Relaxed structures from a DFT study of NH3 adsorbed on fluorinated monoclinic ZrO2(001), with 7.5 bridging F per nm²

They can include metastable forms and reference structures, such as a clean host or a free molecule. Learned potentials proposed many of the starting structures, and made any amorphous part.

A slab (F16H3NO56Zr32), relaxed in r2SCAN+rVV10 with the first 28 atoms held:
108
Lattice="10.2553 0 0 0 10.4642 0 0 0 27" pbc="T T F"
F 4.083 1.177 5
F 9.21 1.177 5.001
F 4.082 6.41 5.001
F 9.21 6.41 5
O 4.286 3.775 5.25
O 9.414 3.775 5.249
O 4.287 9.007 5.25
O 9.413 9.007 5.25
F 1.43 0.992 5.605
F 6.557 0.99 5.606
F 1.429 6.222 5.605
F 6.558 6.223 5.606
Zr 3.063 4.962 6.159
Zr 8.192 4.962 6.159
Zr 3.063 10.194 6.159
Zr 8.191 10.194 6.16
Zr 0.015 2.413 6.381
Zr 5.142 2.413 6.381
Zr 0.015 7.645 6.381
Zr 5.143 7.645 6.382
O 1.687 3.578 6.772
O 6.816 3.578 6.772
O 1.687 8.81 6.772
O 6.815 8.811 6.773
O 3.662 1.249 7.48
O 8.789 1.249 7.48
O 3.662 6.481 7.479
O 8.79 6.48 7.48
O 4.071 3.918 7.795
O 9.2 3.919 7.793
O 4.068 9.152 7.801
O 9.202 9.151 7.797
O 0.894 1.598 8.28
O 6.019 1.599 8.279
O 0.892 6.832 8.276
O 6.021 6.831 8.275
Zr 2.494 2.802 8.704
Zr 7.622 2.799 8.7
Zr 2.488 8.037 8.709
Zr 7.622 8.032 8.702
Zr 4.765 0.23 9.135
Zr 9.903 0.225 9.139
Zr 4.764 5.462 9.131
Zr 9.892 5.461 9.13
O 1.284 4.242 9.495
O 6.41 4.24 9.493
O 1.292 9.474 9.512
O 6.418 9.479 9.489
O 3.197 1.334 10.093
O 8.329 1.332 10.088
O 3.196 6.569 10.089
O 8.327 6.565 10.084
O 3.65 3.883 10.387
O 8.776 3.884 10.381
O 3.658 9.121 10.406
O 8.786 9.114 10.391
O 0.436 0.967 10.999
O 5.562 0.968 10.988
O 0.44 6.211 10.98
O 5.561 6.206 10.975
Zr 2.089 4.99 11.34
Zr 7.211 4.992 11.333
Zr 7.213 10.215 11.339
Zr 2.107 10.23 11.376
Zr 4.343 2.412 11.778
Zr 9.474 2.418 11.764
Zr 4.353 7.655 11.778
Zr 9.501 7.659 11.772
O 0.825 3.615 12.178
O 5.96 3.614 12.188
O 0.859 8.838 12.2
O 5.995 8.804 12.163
O 2.762 1.321 12.705
O 7.878 1.301 12.692
O 2.768 6.539 12.694
O 7.918 6.531 12.683
O 3.189 3.979 12.98
O 8.324 3.973 12.975
O 3.221 9.215 13.033
O 8.339 9.208 12.99
O 5.126 1.68 13.712
O 10.221 1.688 13.718
O 5.17 6.842 13.693
O 0.027 6.899 13.723
Zr 1.682 2.798 14.072
Zr 6.829 2.802 14.059
Zr 1.724 8.04 14.097
Zr 6.851 7.995 14.061
Zr 8.886 0.265 14.327
Zr 3.781 5.488 14.319
Zr 8.921 5.491 14.316
Zr 3.783 0.3 14.444
F 5.432 9.363 14.775
F 0.299 9.495 14.837
F 5.438 4.231 14.865
F 0.324 4.268 14.858
O 2.396 1.417 15.245
O 2.568 6.67 15.25
O 7.693 6.654 15.246
O 7.612 1.413 15.253
F 2.81 3.998 15.471
F 7.922 4.004 15.456
F 2.76 9.249 15.53
F 7.891 9.254 15.475
H 5.856 0.812 16.406
N 4.84 0.787 16.505
H 4.519 1.672 16.884
H 4.609 0.064 17.179

A slab (F16H3NO56Zr32), relaxed in r2SCAN+rVV10 with the first 28 atoms held:
108
Lattice="10.2553 0 0 0 10.4642 0 0 0 27" pbc="T T F"
F 4.083 1.177 5
F 9.21 1.177 5.001
F 4.082 6.41 5.001
F 9.21 6.41 5
O 4.286 3.775 5.25
O 9.414 3.775 5.249
O 4.287 9.007 5.25
O 9.413 9.007 5.25
F 1.43 0.992 5.605
F 6.557 0.99 5.606
F 1.429 6.222 5.605
F 6.558 6.223 5.606
Zr 3.063 4.962 6.159
Zr 8.192 4.962 6.159
Zr 3.063 10.194 6.159
Zr 8.191 10.194 6.16
Zr 0.015 2.413 6.381
Zr 5.142 2.413 6.381
Zr 0.015 7.645 6.381
Zr 5.143 7.645 6.382
O 1.687 3.578 6.772
O 6.816 3.578 6.772
O 1.687 8.81 6.772
O 6.815 8.811 6.773
O 3.662 1.249 7.48
O 8.789 1.249 7.48
O 3.662 6.481 7.479
O 8.79 6.48 7.48
O 4.071 3.918 7.794
O 9.2 3.919 7.793
O 4.068 9.152 7.801
O 9.201 9.151 7.797
O 0.894 1.598 8.28
O 6.019 1.6 8.278
O 0.892 6.832 8.276
O 6.021 6.831 8.275
Zr 2.494 2.802 8.704
Zr 7.621 2.799 8.7
Zr 2.488 8.037 8.709
Zr 7.621 8.032 8.702
Zr 4.765 0.23 9.135
Zr 9.902 0.225 9.139
Zr 4.763 5.463 9.131
Zr 9.892 5.461 9.13
O 1.284 4.243 9.494
O 6.41 4.24 9.493
O 1.291 9.474 9.511
O 6.418 9.479 9.489
O 3.197 1.334 10.093
O 8.329 1.333 10.088
O 3.195 6.569 10.089
O 8.326 6.566 10.084
O 3.65 3.884 10.387
O 8.776 3.884 10.381
O 3.658 9.121 10.406
O 8.786 9.114 10.391
O 0.435 0.967 10.999
O 5.562 0.968 10.988
O 0.439 6.211 10.98
O 5.56 6.206 10.975
Zr 2.089 4.99 11.34
Zr 7.211 4.992 11.333
Zr 7.213 10.215 11.339
Zr 2.106 10.23 11.376
Zr 4.343 2.412 11.778
Zr 9.473 2.419 11.764
Zr 4.352 7.656 11.778
Zr 9.5 7.659 11.772
O 0.824 3.615 12.177
O 5.96 3.614 12.188
O 0.859 8.838 12.2
O 5.994 8.805 12.162
O 2.761 1.322 12.705
O 7.877 1.301 12.692
O 2.768 6.539 12.694
O 7.917 6.531 12.683
O 3.189 3.979 12.98
O 8.324 3.974 12.975
O 3.221 9.215 13.032
O 8.338 9.208 12.99
O 5.125 1.681 13.711
O 10.219 1.689 13.717
O 5.168 6.844 13.694
O 0.026 6.9 13.723
Zr 1.681 2.799 14.071
Zr 6.829 2.802 14.059
Zr 1.723 8.04 14.097
Zr 6.85 7.996 14.061
Zr 8.886 0.265 14.327
Zr 3.78 5.488 14.319
Zr 8.92 5.492 14.316
Zr 3.781 0.301 14.442
F 5.433 9.367 14.776
F 0.299 9.496 14.837
F 5.438 4.231 14.865
F 0.324 4.269 14.858
O 2.392 1.416 15.244
O 2.567 6.669 15.25
O 7.692 6.654 15.246
O 7.612 1.414 15.253
F 2.811 3.997 15.471
F 7.922 4.004 15.456
F 2.761 9.249 15.529
F 7.892 9.253 15.475
H 5.847 0.808 16.414
N 4.83 0.802 16.502
H 4.519 1.7 16.857
H 4.577 0.099 17.19
